Relaxed surfaces of CuInSiS4 (I-4)

Miller indices refer to the conventional cell with roughly a = 5.5 Å, c = 9.9 Å. A slab's termination, or an adsorbate's site, needn't be the most stable one. Unless it was free, the lattice is the bulk crystal's, which may come from another functional.

A (101) slab (3 Cu, 3 In, 12 S and 3 Si atoms), relaxed in r2SCAN with the first 7 atoms held:
21
Lattice="5.596 0 0 -2.798 5.6191 0 0 0 27.3798" pbc="T T F"
S 1.372 4.598 12.023
Cu 2.798 2.833 12.407
S 1.586 0.961 12.976
Si 0 4.945 13.62
S -1.372 3.391 14.126
In 0 1.439 14.834
S 1.212 5.213 15.357
S 4.161 1.73 7.105
Cu 5.336 0.166 8.098
S 1.658 3.724 8.099
Si 2.919 2.072 8.701
S 1.516 0.558 9.366
In 0.03 4.149 9.893
S 4.023 2.387 10.542
S 1.242 1.546 17.04
Cu 0.095 5.505 17.337
S -1.183 3.625 17.697
Si -0.165 1.968 18.639
In 2.162 3.895 18.609
S 4.021 0.521 19.241
S 1.014 2.488 20.282

A (112) slab (4 Cu, 4 In, 16 S and 4 Si atoms), relaxed in r2SCAN with the first 10 atoms held:
28
Lattice="6.2772 0 0 0 7.914 0 0 0 26.445" pbc="T T F"
Cu 0 0 11.021
Si 3.139 1.978 11.021
In 0 3.957 11.021
S 2.838 2.092 13.132
S 6.141 7.763 13.314
S 2.648 5.822 13.366
S 5.998 4.108 13.489
In 3.783 0 14.093
Cu 3.783 3.957 14.093
Si 0.644 5.935 14.093
S 1.554 5.794 7.078
S 5.059 7.683 7.09
S 4.973 4.012 7.262
Si 5.793 5.808 7.82
Cu 2.966 4.403 8.117
In 3.034 7.304 8.32
S 5.487 6.06 9.977
S 2.327 3.743 10.167
S 5.14 1.855 10.31
S 2.199 0.143 10.478
S 3.615 3.985 16.242
S 0.306 5.994 16.236
S 3.264 0.315 16.533
Cu 1.029 0.183 16.679
Si 3.974 2.204 17.347
In 1.376 3.836 17.318
S 6.102 1.869 17.491
S 2.87 2.642 19.077
